Relaxed point defects in P2S3 (P21/c)

Each is one defect in a periodic cell, named by the atoms that it adds and removes. Nearby atoms may have rearranged, and its site needn't be the most stable one. Unless it was free, the lattice is the bulk crystal's, which may come from another functional.

Ge in place of one P atom (GeP31S48, charge -3), relaxed in HSE06:
80
Lattice="-4.3182 0 -11.1581 0 -11.9927 0 -13.9834 0 0.1037" pbc="T T T"
S -15.712 -4.388 -10.643
P -6.322 -11.247 -10.512
P -13.23 -11.26 -10.437
S -8.78 -4.149 -10.45
S -4.418 -10.474 -10.203
S -11.28 -10.557 -10.051
S -4.785 -4.822 -9.913
S -11.809 -4.755 -9.627
P -6.293 -1.331 -9.521
P -13.246 -1.323 -9.421
S -7.57 -10.168 -9.209
P -16.801 -5.101 -9.233
S -14.4 -10.114 -9.131
P -9.84 -4.976 -9.071
S -16.461 -7.103 -8.783
S -9.387 -6.994 -8.754
S -4.371 -1.514 -8.81
S -11.286 -1.461 -8.703
P -6.144 -5.516 -8.425
P -10.667 -11.508 -8.295
Ge -3.577 -11.409 -8.228
P -13.226 -5.435 -8.104
S -5.614 -7.474 -7.981
S -7.495 -1.042 -7.81
S -12.481 -7.407 -7.731
S -14.393 -0.992 -7.69
S -16.408 -4.239 -7.387
P -13.971 -10.986 -7.283
P -7.168 -11.022 -7.326
P -3.689 -7.394 -7.161
S -9.432 -4.181 -7.174
P -10.521 -7.401 -7.034
S -11.974 -10.758 -6.784
S -5.28 -10.651 -6.718
S -5.577 -4.577 -6.659
S -12.886 -4.363 -6.452
P -3.675 -5.339 -6.183
S -8.427 -10.39 -6.006
S -14.983 -10.233 -5.844
P -10.194 -5.582 -5.771
P -8.111 -6.425 -5.269
S -3.18 -1.714 -5.201
S -10.059 -1.678 -4.972
P -14.656 -6.638 -4.896
S -5.454 -7.604 -4.559
S -12.758 -7.415 -4.414
S -6.217 -1.219 -4.294
S -13.113 -1.268 -4.208
P -7.813 -4.591 -4.014
S -8.875 -7.823 -3.863
P -14.641 -4.608 -3.878
P -4.225 -0.978 -3.776
S -1.943 -7.749 -3.717
P -11.16 -0.938 -3.601
S -3.811 -10.977 -3.356
S -5.863 -4.547 -3.303
S -10.855 -10.916 -3.166
S -12.722 -4.551 -3.036
P -5.116 -6.52 -2.921
P -14.53 -0.561 -2.789
P -7.521 -0.469 -2.792
P -12.198 -6.518 -2.626
S -14.031 -10.58 -2.375
S -6.922 -10.516 -2.381
S -8.963 -4.997 -2.3
S -1.876 -4.915 -2.264
P -8.492 -7.012 -1.972
S -3.811 -1.861 -1.931
P -1.559 -6.928 -1.849
S -10.816 -1.77 -1.721
P -4.969 -10.65 -1.63
P -12.129 -10.622 -1.5
S -6.53 -7.2 -1.388
S -13.576 -7.253 -1.172
S -14.006 -1.453 -0.981
S -6.932 -1.421 -1.029
S -9.564 -7.859 -0.609
P -4.982 -0.715 -0.618
S -2.652 -7.659 -0.458
P -12.117 -0.668 -0.474

Si in place of one P atom (P31S48Si, charge -1), loosely relaxed in r2SCAN+rVV10:
80
Lattice="-4.3182 0 -11.1581 0 -11.9927 0 -13.9834 0 0.1037" pbc="T T T"
S -15.521 -4.224 -10.774
S -8.804 -4.282 -10.747
P -13.344 -11.265 -10.463
P -6.346 -11.274 -10.51
S -4.399 -10.543 -10.072
S -11.398 -10.513 -10.029
S -11.866 -4.732 -9.866
S -4.757 -4.651 -9.939
P -13.324 -1.36 -9.463
P -6.333 -1.367 -9.497
Si -16.664 -4.98 -9.308
P -9.87 -5.012 -9.326
S -14.592 -10.169 -9.169
S -7.579 -10.166 -9.205
S -9.479 -7.032 -8.878
S -16.332 -7.076 -8.835
S -4.372 -1.45 -8.719
S -11.363 -1.43 -8.679
P -13.229 -5.461 -8.354
P -6.079 -5.374 -8.447
P -3.805 -11.474 -8.285
P -10.807 -11.451 -8.245
S -5.549 -7.367 -8.015
S -12.643 -7.431 -7.913
S -7.536 -1.06 -7.78
S -14.53 -1.067 -7.746
S -9.428 -4.15 -7.457
P -14.172 -11.037 -7.297
P -7.175 -11.028 -7.328
P -3.574 -7.327 -7.252
S -16.251 -4.133 -7.346
P -10.678 -7.329 -7.161
S -12.179 -10.734 -6.754
S -5.182 -10.739 -6.803
S -12.62 -4.515 -6.57
S -5.485 -4.495 -6.624
P -3.531 -5.256 -6.215
P -10.668 -5.242 -6.149
S -15.232 -10.313 -5.869
S -8.248 -10.297 -5.913
S -10.062 -1.663 -5.17
S -3.076 -1.7 -5.178
P -7.669 -6.719 -4.934
P -14.68 -6.736 -4.844
S -5.735 -7.476 -4.484
S -12.721 -7.431 -4.373
S -6.13 -1.265 -4.297
S -13.124 -1.232 -4.266
P -7.651 -4.655 -3.886
P -14.72 -4.655 -3.828
P -4.136 -0.967 -3.76
P -11.123 -0.961 -3.73
S -1.921 -7.858 -3.645
S -8.931 -7.82 -3.641
S -3.784 -10.933 -3.305
S -10.755 -10.944 -3.232
S -5.694 -4.585 -3.103
S -12.769 -4.523 -3.034
P -14.495 -0.54 -2.762
P -7.505 -0.55 -2.809
P -5.154 -6.566 -2.687
P -12.158 -6.474 -2.582
S -6.954 -10.567 -2.374
S -13.912 -10.577 -2.289
S -8.874 -4.954 -2.183
S -1.937 -4.976 -2.217
S -10.725 -1.897 -1.898
S -3.721 -1.829 -1.884
P -8.528 -6.987 -1.752
P -1.529 -6.991 -1.767
P -4.994 -10.644 -1.593
P -11.956 -10.705 -1.5
S -6.538 -7.284 -1.199
S -13.52 -7.237 -1.101
S -13.909 -1.523 -1
S -6.916 -1.485 -1.023
P -4.972 -0.737 -0.583
P -11.948 -0.831 -0.547
S -9.601 -7.756 -0.359
S -2.603 -7.746 -0.364

Si in place of one P atom (P31S48Si, charge +1), loosely relaxed in r2SCAN+rVV10:
80
Lattice="-4.3182 0 -11.1581 0 -11.9927 0 -13.9834 0 0.1037" pbc="T T T"
P -13.222 -11.252 -10.854
S -8.74 -4.335 -10.743
S -15.577 -4.165 -10.547
P -6.107 -11.178 -10.253
S -11.435 -10.487 -9.991
P -13.32 -1.398 -10
S -11.801 -4.808 -9.863
S -4.204 -10.328 -9.828
S -4.69 -4.547 -9.842
S -14.693 -10.216 -9.692
P -9.799 -5.065 -9.318
P -16.704 -4.922 -9.178
S -7.511 -10.107 -9.102
P -6.102 -1.261 -9.126
S -9.387 -7.073 -8.848
S -16.432 -6.978 -8.806
S -11.575 -1.481 -8.809
S -14.841 -1.3 -8.477
P -13.159 -5.558 -8.368
P -6.121 -5.238 -8.385
P -11.184 -11.515 -8.168
S -4.206 -1.354 -8.196
P -14.587 -11.324 -7.971
S -5.658 -7.249 -8.014
Si -3.991 -11.256 -7.921
S -12.552 -7.512 -7.92
S -7.479 -0.952 -7.552
S -9.412 -4.177 -7.454
S -16.278 -4.165 -7.258
P -7.272 -10.892 -7.166
P -3.705 -7.272 -7.23
P -10.596 -7.38 -7.134
S -12.88 -10.935 -6.876
S -16.119 -10.685 -6.757
S -12.597 -4.598 -6.587
S -5.514 -4.405 -6.555
S -5.333 -10.447 -6.463
P -10.634 -5.287 -6.135
P -3.609 -5.249 -6.119
S -8.508 -10.192 -5.89
S -10.401 -1.657 -5.503
P -7.671 -6.664 -4.87
S -2.729 -1.81 -4.882
P -14.609 -6.807 -4.846
S -5.72 -7.404 -4.464
S -12.658 -7.525 -4.389
S -5.832 -1.302 -4.287
S -13.35 -1.342 -4.151
P -11.303 -0.974 -3.954
P -14.629 -4.722 -3.841
P -7.637 -4.594 -3.817
S -1.869 -7.905 -3.652
S -10.921 -10.932 -3.601
S -8.897 -7.786 -3.564
P -3.897 -1.024 -3.568
S -3.537 -10.988 -3.144
S -12.671 -4.608 -3.057
S -5.672 -4.537 -3.047
P -7.34 -0.493 -2.992
P -5.116 -6.518 -2.655
P -12.094 -6.57 -2.601
S -6.777 -10.521 -2.502
P -14.463 -0.656 -2.429
S -13.936 -10.637 -2.166
S -1.865 -5.019 -2.241
S -10.563 -1.806 -2.178
S -8.841 -4.915 -2.106
P -1.478 -7.034 -1.768
P -11.87 -10.628 -1.741
P -8.475 -6.939 -1.69
S -3.674 -1.856 -1.651
P -4.896 -10.638 -1.551
S -6.483 -7.265 -1.167
S -13.466 -7.291 -1.105
S -6.925 -1.434 -1.141
S -13.555 -1.488 -0.733
P -11.595 -0.697 -0.723
P -5.02 -0.716 -0.505
S -2.555 -7.764 -0.356
S -9.555 -7.652 -0.266

Si in place of one P atom (P31S48Si, charge -3), loosely relaxed in r2SCAN+rVV10:
80
Lattice="-4.3182 0 -11.1581 0 -11.9927 0 -13.9834 0 0.1037" pbc="T T T"
P -13.784 -11.616 -10.804
S -15.53 -4.482 -10.804
S -8.83 -4.296 -10.747
P -6.322 -11.336 -10.561
S -4.406 -10.559 -10.078
S -11.086 -10.386 -10.131
S -11.887 -4.791 -9.853
S -4.769 -4.744 -9.916
P -6.3 -1.406 -9.562
P -13.45 -1.453 -9.523
S -14.531 -10.19 -9.403
Si -16.681 -5.121 -9.299
P -9.885 -5.025 -9.317
S -7.583 -10.223 -9.244
S -9.472 -7.035 -8.863
S -11.467 -1.463 -8.852
S -16.382 -7.198 -8.746
S -4.361 -1.472 -8.725
P -10.732 -11.46 -8.477
P -6.124 -5.408 -8.438
P -3.836 -11.488 -8.293
P -13.232 -5.503 -8.323
S -5.614 -7.394 -7.962
S -12.632 -7.462 -7.869
S -7.521 -1.105 -7.819
S -14.602 -1.031 -7.8
P -14.132 -10.985 -7.49
S -9.457 -4.13 -7.461
P -7.195 -11.075 -7.379
S -16.269 -4.2 -7.366
P -3.644 -7.366 -7.172
P -10.657 -7.342 -7.138
S -12.152 -10.763 -6.933
S -5.215 -10.769 -6.798
S -12.623 -4.526 -6.56
S -5.517 -4.502 -6.631
P -3.567 -5.263 -6.203
S -15.207 -10.153 -6.114
P -10.666 -5.245 -6.143
S -8.287 -10.342 -5.971
S -3.041 -1.677 -5.137
P -7.642 -6.697 -4.959
S -10.084 -1.826 -4.912
P -14.622 -6.718 -4.813
S -5.711 -7.472 -4.517
S -12.662 -7.392 -4.324
S -6.107 -1.255 -4.307
S -13.141 -1.201 -4.103
P -7.615 -4.631 -3.917
P -14.698 -4.636 -3.795
S -8.902 -7.795 -3.669
P -4.123 -0.94 -3.729
S -1.859 -7.872 -3.642
P -11.164 -1.007 -3.529
S -3.805 -10.909 -3.287
S -10.689 -10.966 -3.176
S -5.653 -4.571 -3.143
S -12.759 -4.476 -2.986
P -7.491 -0.543 -2.814
P -5.114 -6.554 -2.73
P -14.57 -0.527 -2.552
P -12.137 -6.42 -2.524
S -6.963 -10.559 -2.388
S -1.921 -4.985 -2.194
S -8.832 -4.926 -2.212
S -13.823 -10.533 -2.142
S -3.732 -1.788 -1.858
P -8.485 -6.966 -1.779
P -1.507 -6.997 -1.759
S -10.803 -1.864 -1.644
P -5.027 -10.619 -1.543
P -11.855 -10.593 -1.445
S -6.489 -7.263 -1.242
S -13.506 -7.208 -1.065
S -6.914 -1.466 -1.029
S -14.23 -1.622 -0.912
P -4.999 -0.683 -0.54
S -9.522 -7.756 -0.382
S -2.595 -7.761 -0.371
P -11.542 -0.468 -0.206

Si in place of one P atom (P31S48Si, charge -2, atomic moments summing to 0.6 μB), relaxed in r2SCAN+rVV10:
80
Lattice="-4.3182 0 -11.1581 0 -11.9927 0 -13.9834 0 0.1037" pbc="T T T"
S -15.539 -4.363 -10.777
S -8.813 -4.311 -10.754
P -13.648 -11.533 -10.678
P -6.277 -11.297 -10.523
S -11.336 -10.536 -10.173
S -4.365 -10.524 -10.012
S -11.868 -4.803 -9.863
S -4.767 -4.688 -9.907
P -13.414 -1.457 -9.499
P -6.275 -1.374 -9.5
S -14.582 -10.214 -9.307
S -7.581 -10.203 -9.257
Si -16.68 -5.062 -9.287
P -9.868 -5.043 -9.326
S -9.451 -7.052 -8.855
S -16.377 -7.152 -8.774
S -11.424 -1.498 -8.82
S -4.35 -1.428 -8.631
P -10.791 -11.489 -8.473
P -6.12 -5.375 -8.436
P -13.224 -5.517 -8.341
P -3.842 -11.437 -8.197
S -5.622 -7.37 -7.987
S -12.617 -7.471 -7.874
S -14.554 -1.063 -7.757
S -7.547 -1.082 -7.815
S -9.44 -4.159 -7.465
P -14.121 -11.019 -7.412
P -7.239 -11.047 -7.369
S -16.266 -4.184 -7.336
P -3.648 -7.351 -7.21
P -10.646 -7.347 -7.132
S -12.121 -10.79 -6.898
S -5.274 -10.715 -6.757
S -12.617 -4.539 -6.579
S -5.522 -4.496 -6.612
P -3.572 -5.267 -6.199
P -10.661 -5.251 -6.141
S -8.371 -10.33 -5.988
S -15.152 -10.199 -6.005
S -2.952 -1.678 -5.119
P -7.66 -6.704 -4.96
S -10.144 -1.768 -5.038
P -14.633 -6.725 -4.823
S -5.733 -7.491 -4.527
S -12.672 -7.396 -4.329
S -6.041 -1.305 -4.345
S -13.174 -1.18 -4.136
P -7.624 -4.648 -3.896
P -14.703 -4.641 -3.813
S -8.921 -7.803 -3.671
P -4.072 -0.964 -3.734
S -1.875 -7.854 -3.636
P -11.174 -0.971 -3.614
S -3.775 -10.928 -3.277
S -10.738 -10.933 -3.221
S -5.66 -4.601 -3.126
S -12.764 -4.479 -3.004
P -7.477 -0.598 -2.907
P -5.131 -6.59 -2.732
S -6.971 -10.606 -2.47
P -12.142 -6.422 -2.533
P -14.499 -0.509 -2.545
S -13.859 -10.508 -2.161
S -1.927 -4.973 -2.207
S -8.842 -4.944 -2.192
P -8.502 -6.988 -1.776
P -1.508 -6.983 -1.755
S -10.74 -1.842 -1.754
S -3.732 -1.812 -1.843
P -5.049 -10.654 -1.592
P -11.88 -10.596 -1.465
S -6.509 -7.302 -1.246
S -13.505 -7.2 -1.06
S -6.952 -1.512 -1.094
S -13.962 -1.491 -0.858
P -5.042 -0.73 -0.574
S -9.551 -7.773 -0.38
S -2.59 -7.745 -0.362
P -11.674 -0.566 -0.339

Si in place of one P atom (P31S48Si, atomic moments summing to 0.6 μB), loosely relaxed in r2SCAN+rVV10:
80
Lattice="-4.3182 0 -11.1581 0 -11.9927 0 -13.9834 0 0.1037" pbc="T T T"
S -8.673 -4.256 -10.791
P -6.329 -11.271 -10.494
P -13.342 -11.25 -10.461
S -15.179 -4.363 -10.336
S -4.378 -10.553 -10.04
S -11.417 -10.44 -10.04
S -11.752 -4.622 -10.01
S -4.555 -4.713 -9.899
P -6.342 -1.366 -9.481
P -9.766 -4.988 -9.403
P -13.264 -1.314 -9.414
S -14.617 -10.169 -9.181
S -7.569 -10.162 -9.195
S -9.467 -7.022 -8.985
Si -16.584 -5.105 -9.01
S -4.39 -1.467 -8.682
S -16.276 -7.174 -8.56
P -13.14 -5.343 -8.578
S -11.303 -1.332 -8.644
P -5.997 -5.412 -8.471
P -3.824 -11.492 -8.244
P -10.804 -11.329 -8.241
S -12.703 -7.351 -8.165
S -5.531 -7.4 -7.97
S -7.565 -1.052 -7.777
S -14.5 -1.045 -7.715
S -9.41 -4.169 -7.506
P -14.184 -11.001 -7.292
P -7.185 -11.028 -7.318
P -10.757 -7.317 -7.338
S -16.267 -4.178 -7.108
P -3.631 -7.364 -7.04
S -5.197 -10.746 -6.76
S -12.2 -10.642 -6.754
S -12.665 -4.451 -6.732
S -5.546 -4.492 -6.627
P -10.737 -5.243 -6.271
P -3.646 -5.271 -6.038
S -15.268 -10.276 -5.881
S -8.266 -10.302 -5.904
S -3.089 -1.688 -5.167
S -10.094 -1.779 -5.102
P -7.656 -6.747 -4.97
P -14.827 -6.731 -4.822
S -12.854 -7.471 -4.528
S -5.731 -7.489 -4.445
S -6.155 -1.284 -4.285
S -13.157 -1.274 -4.246
P -7.699 -4.675 -3.933
P -14.742 -4.654 -3.796
P -4.164 -0.957 -3.758
S -8.97 -7.849 -3.737
P -11.16 -1.039 -3.685
S -1.978 -7.846 -3.542
S -3.821 -10.92 -3.327
S -10.76 -11.018 -3.21
S -12.728 -4.581 -3.152
S -5.773 -4.588 -3.072
P -12.151 -6.559 -2.774
P -7.526 -0.563 -2.791
P -14.524 -0.538 -2.752
P -5.223 -6.563 -2.623
S -6.995 -10.569 -2.389
S -13.926 -10.578 -2.286
S -8.989 -4.978 -2.276
S -1.86 -4.963 -2.124
S -3.743 -1.798 -1.876
P -8.65 -7.011 -1.836
S -10.778 -1.928 -1.811
P -1.453 -6.982 -1.699
P -5.03 -10.618 -1.619
P -11.971 -10.718 -1.498
S -13.407 -7.272 -1.173
S -6.678 -7.296 -1.216
S -13.97 -1.514 -0.973
S -6.925 -1.461 -0.989
P -4.984 -0.695 -0.573
S -9.77 -7.78 -0.475
P -12.01 -0.822 -0.507
S -2.467 -7.707 -0.241

Si in place of one P atom (P31S48Si, charge +1), relaxed in HSE06:
80
Lattice="-4.3182 0 -11.1581 0 -11.9927 0 -13.9834 0 0.1037" pbc="T T T"
P -13.234 -11.258 -10.835
S -8.755 -4.321 -10.71
S -15.598 -4.162 -10.519
P -6.077 -11.177 -10.247
S -11.473 -10.493 -9.97
P -13.331 -1.382 -9.987
S -4.186 -10.33 -9.832
S -11.801 -4.798 -9.836
S -4.696 -4.549 -9.826
S -14.706 -10.222 -9.696
P -9.812 -5.05 -9.291
P -16.721 -4.92 -9.158
S -7.469 -10.101 -9.107
P -6.075 -1.233 -9.14
S -16.44 -6.958 -8.806
S -9.398 -7.042 -8.836
S -11.61 -1.462 -8.788
S -14.853 -1.282 -8.488
P -13.142 -5.543 -8.355
P -6.101 -5.248 -8.378
P -11.232 -11.506 -8.154
S -4.19 -1.33 -8.221
P -14.6 -11.32 -7.983
S -5.639 -7.246 -8.01
Si -3.987 -11.248 -7.938
S -12.541 -7.487 -7.909
S -7.436 -0.93 -7.568
S -9.43 -4.166 -7.445
S -16.295 -4.162 -7.263
P -7.239 -10.885 -7.19
P -3.698 -7.253 -7.234
P -10.598 -7.349 -7.131
S -12.909 -10.935 -6.887
S -16.12 -10.692 -6.773
S -12.588 -4.601 -6.576
S -5.509 -4.416 -6.556
S -5.317 -10.446 -6.486
P -10.639 -5.284 -6.138
P -3.618 -5.25 -6.134
S -8.49 -10.198 -5.93
S -10.409 -1.65 -5.482
P -7.667 -6.662 -4.86
S -2.748 -1.804 -4.871
P -14.602 -6.806 -4.84
S -5.73 -7.399 -4.472
S -12.666 -7.517 -4.393
S -5.848 -1.308 -4.266
S -13.338 -1.342 -4.128
P -11.301 -0.976 -3.932
P -14.627 -4.746 -3.843
P -7.635 -4.62 -3.816
S -1.855 -7.911 -3.658
S -10.919 -10.953 -3.583
S -8.881 -7.791 -3.567
P -3.917 -1.03 -3.561
S -3.554 -11.012 -3.152
S -12.686 -4.629 -3.059
S -5.684 -4.553 -3.054
P -7.324 -0.501 -2.965
P -5.136 -6.525 -2.667
P -12.114 -6.58 -2.606
S -6.768 -10.538 -2.497
P -14.447 -0.661 -2.432
S -1.858 -5.045 -2.253
S -13.918 -10.656 -2.162
S -10.574 -1.812 -2.17
S -8.831 -4.939 -2.113
P -1.472 -7.043 -1.795
P -11.867 -10.653 -1.736
P -8.461 -6.947 -1.71
S -3.689 -1.862 -1.665
P -4.895 -10.657 -1.564
S -6.48 -7.267 -1.186
S -13.474 -7.301 -1.129
S -6.907 -1.415 -1.118
S -13.551 -1.481 -0.737
P -11.601 -0.702 -0.73
P -5.008 -0.706 -0.52
S -2.55 -7.766 -0.389
S -9.535 -7.662 -0.291

Si in place of one P atom (P31S48Si, atomic moments summing to 0.5 μB), relaxed in HSE06:
80
Lattice="-4.3182 0 -11.1581 0 -11.9927 0 -13.9834 0 0.1037" pbc="T T T"
S -8.793 -4.329 -10.735
P -13.278 -11.289 -10.644
S -15.648 -4.281 -10.622
P -6.086 -11.172 -10.293
S -11.348 -10.59 -10.16
S -4.737 -4.543 -9.881
S -4.241 -10.281 -9.813
S -11.825 -4.839 -9.843
P -13.314 -1.375 -9.702
S -14.558 -10.209 -9.377
P -9.834 -5.055 -9.304
S -7.538 -10.124 -9.196
P -16.768 -4.967 -9.228
P -6.05 -1.215 -9.178
S -11.394 -1.516 -8.88
S -16.53 -6.996 -8.821
S -9.411 -7.041 -8.835
P -10.822 -11.565 -8.378
P -13.164 -5.581 -8.362
P -6.151 -5.185 -8.422
S -4.18 -1.239 -8.241
S -5.732 -7.189 -8.038
S -14.587 -1.134 -8.034
Si -3.992 -11.15 -7.887
S -12.541 -7.515 -7.903
S -7.467 -0.946 -7.645
P -14.281 -11.136 -7.54
S -9.451 -4.144 -7.466
S -16.331 -4.163 -7.354
P -7.341 -10.89 -7.263
P -3.795 -7.236 -7.244
P -10.604 -7.337 -7.123
S -12.238 -10.886 -6.955
S -16.318 -10.505 -6.668
S -12.611 -4.6 -6.602
S -5.533 -4.359 -6.607
S -5.469 -10.411 -6.515
P -10.655 -5.261 -6.161
P -3.651 -5.212 -6.19
S -8.651 -10.226 -6.036
S -10.291 -1.735 -5.247
P -14.595 -6.826 -4.866
P -7.723 -6.66 -4.893
S -2.711 -1.839 -4.902
S -5.792 -7.422 -4.532
S -12.653 -7.486 -4.374
S -5.841 -1.382 -4.346
S -13.261 -1.255 -4.096
P -14.667 -4.751 -3.904
P -7.644 -4.632 -3.826
P -11.225 -0.991 -3.757
S -1.847 -7.946 -3.697
S -8.927 -7.794 -3.601
P -3.922 -1.064 -3.633
S -10.794 -10.982 -3.36
S -3.634 -11.028 -3.255
S -12.749 -4.582 -3.078
S -5.685 -4.606 -3.084
P -7.347 -0.637 -3.033
P -5.159 -6.587 -2.725
S -6.852 -10.648 -2.614
P -12.142 -6.513 -2.593
P -14.446 -0.537 -2.471
S -1.91 -5.049 -2.323
S -13.842 -10.566 -2.142
S -8.826 -4.956 -2.118
S -10.657 -1.856 -1.948
P -1.511 -7.038 -1.844
P -4.982 -10.698 -1.669
P -8.485 -6.976 -1.736
S -3.677 -1.855 -1.724
P -11.829 -10.661 -1.562
S -6.502 -7.323 -1.243
S -6.915 -1.49 -1.175
S -13.519 -7.246 -1.143
S -13.693 -1.436 -0.743
P -5.039 -0.723 -0.589
P -11.724 -0.722 -0.546
S -2.596 -7.762 -0.446
S -9.548 -7.708 -0.324

Si in place of one P atom (P31S48Si, charge -1), relaxed in HSE06:
80
Lattice="-4.3182 0 -11.1581 0 -11.9927 0 -13.9834 0 0.1037" pbc="T T T"
S -8.811 -4.344 -10.753
S -15.653 -4.378 -10.662
P -13.368 -11.278 -10.499
P -6.105 -11.192 -10.348
S -11.356 -10.645 -10.298
S -4.737 -4.566 -9.894
S -4.294 -10.287 -9.822
S -11.834 -4.873 -9.844
P -13.372 -1.341 -9.508
S -7.608 -10.155 -9.312
P -9.839 -5.062 -9.307
P -16.771 -5.013 -9.241
P -6.067 -1.225 -9.207
S -14.458 -10.181 -9.121
S -11.351 -1.545 -8.985
S -16.549 -7.03 -8.783
S -9.389 -7.034 -8.812
P -10.643 -11.613 -8.581
P -13.162 -5.614 -8.354
P -6.161 -5.166 -8.432
S -4.231 -1.194 -8.226
S -5.755 -7.166 -8.015
S -12.506 -7.533 -7.876
Si -4.055 -11.089 -7.84
S -14.413 -0.986 -7.738
S -7.539 -0.963 -7.727
S -9.459 -4.126 -7.48
P -7.462 -10.897 -7.355
S -16.329 -4.141 -7.398
P -13.963 -10.976 -7.207
P -3.821 -7.216 -7.201
P -10.576 -7.32 -7.09
S -11.837 -10.864 -7.036
S -16.511 -10.424 -6.62
S -5.645 -10.393 -6.573
S -12.618 -4.596 -6.612
S -5.541 -4.315 -6.63
S -8.82 -10.243 -6.164
P -10.655 -5.233 -6.162
P -3.655 -5.162 -6.215
S -10.267 -1.814 -5.135
P -14.584 -6.831 -4.879
P -7.717 -6.66 -4.901
S -2.672 -1.855 -4.91
S -5.785 -7.418 -4.54
S -12.645 -7.498 -4.378
S -5.815 -1.409 -4.415
S -13.235 -1.261 -4.061
P -14.65 -4.751 -3.925
P -7.646 -4.635 -3.825
S -1.845 -7.94 -3.709
P -3.911 -1.072 -3.675
P -11.206 -1.021 -3.672
S -8.921 -7.805 -3.62
S -10.765 -11.007 -3.298
S -3.654 -11.03 -3.306
S -12.733 -4.591 -3.091
S -5.688 -4.607 -3.082
P -7.346 -0.674 -3.119
S -6.877 -10.68 -2.708
P -5.159 -6.588 -2.73
P -12.137 -6.524 -2.597
P -14.449 -0.526 -2.464
S -1.902 -5.038 -2.346
S -13.832 -10.56 -2.142
S -8.828 -4.975 -2.121
P -1.511 -7.028 -1.858
S -10.665 -1.848 -1.838
S -3.7 -1.846 -1.755
P -5.018 -10.711 -1.733
P -8.486 -7 -1.745
P -11.831 -10.654 -1.517
S -6.5 -7.34 -1.256
S -6.946 -1.516 -1.255
S -13.521 -7.246 -1.149
S -13.723 -1.417 -0.723
P -5.09 -0.723 -0.639
S -2.599 -7.741 -0.457
P -11.761 -0.695 -0.462
S -9.541 -7.749 -0.34

Si in place of one P atom (P31S48Si, charge -2, atomic moments summing to 0.5 μB), loosely relaxed in HSE06:
80
Lattice="-4.3182 0 -11.1581 0 -11.9927 0 -13.9834 0 0.1037" pbc="T T T"
S -8.652 -4.337 -10.669
S -15.714 -4.239 -10.551
P -13.369 -11.279 -10.485
P -6.078 -11.183 -10.324
S -11.368 -10.6 -10.305
S -11.721 -4.803 -9.897
S -4.245 -10.339 -9.777
S -4.766 -4.599 -9.742
P -13.302 -1.335 -9.484
S -7.554 -10.117 -9.28
P -9.757 -5.047 -9.274
P -6.108 -1.236 -9.22
S -14.468 -10.196 -9.105
P -16.782 -4.971 -9.133
S -11.274 -1.492 -8.967
S -16.477 -7.005 -8.783
S -9.362 -7.031 -8.794
P -10.618 -11.539 -8.591
P -13.12 -5.54 -8.466
P -6.11 -5.235 -8.195
S -4.275 -1.273 -8.235
S -12.521 -7.479 -8.007
S -5.632 -7.259 -7.891
Si -4.033 -11.185 -7.809
S -14.347 -0.993 -7.719
S -7.574 -0.957 -7.734
S -9.437 -4.14 -7.426
P -7.441 -10.899 -7.339
S -16.296 -4.178 -7.263
P -13.941 -10.972 -7.193
P -3.667 -7.306 -7.159
P -10.63 -7.318 -7.117
S -11.817 -10.806 -7.041
S -12.636 -4.561 -6.691
S -16.48 -10.599 -6.55
S -5.614 -10.466 -6.54
S -5.476 -4.404 -6.449
S -8.801 -10.229 -6.158
P -10.712 -5.25 -6.169
P -3.38 -5.392 -6.011
P -14.949 -6.602 -5.151
S -10.281 -1.785 -5.136
P -7.628 -6.673 -4.906
S -2.764 -1.873 -4.886
S -12.69 -7.514 -4.619
S -5.717 -7.441 -4.462
S -5.886 -1.427 -4.355
S -13.256 -1.222 -4.074
P -14.753 -4.683 -4.015
S -1.912 -7.898 -3.883
P -7.597 -4.644 -3.849
S -8.898 -7.798 -3.663
P -11.228 -1.005 -3.672
P -3.972 -1.066 -3.645
S -10.784 -10.999 -3.273
S -3.711 -11.016 -3.305
S -12.799 -4.58 -3.269
S -5.675 -4.616 -3.014
P -7.391 -0.685 -3.044
P -12.168 -6.563 -2.91
S -6.935 -10.681 -2.663
P -5.167 -6.596 -2.638
P -14.468 -0.498 -2.473
S -1.929 -5.039 -2.396
S -8.854 -4.961 -2.185
S -13.858 -10.533 -2.131
P -1.497 -7.052 -2.017
P -8.529 -6.98 -1.784
S -10.715 -1.859 -1.841
P -5.059 -10.687 -1.722
S -3.719 -1.816 -1.72
P -11.862 -10.655 -1.496
S -13.499 -7.237 -1.358
S -6.568 -7.34 -1.211
S -6.956 -1.499 -1.177
S -13.771 -1.424 -0.738
S -2.537 -7.835 -0.604
P -5.095 -0.685 -0.603
P -11.808 -0.709 -0.462
S -9.644 -7.702 -0.408
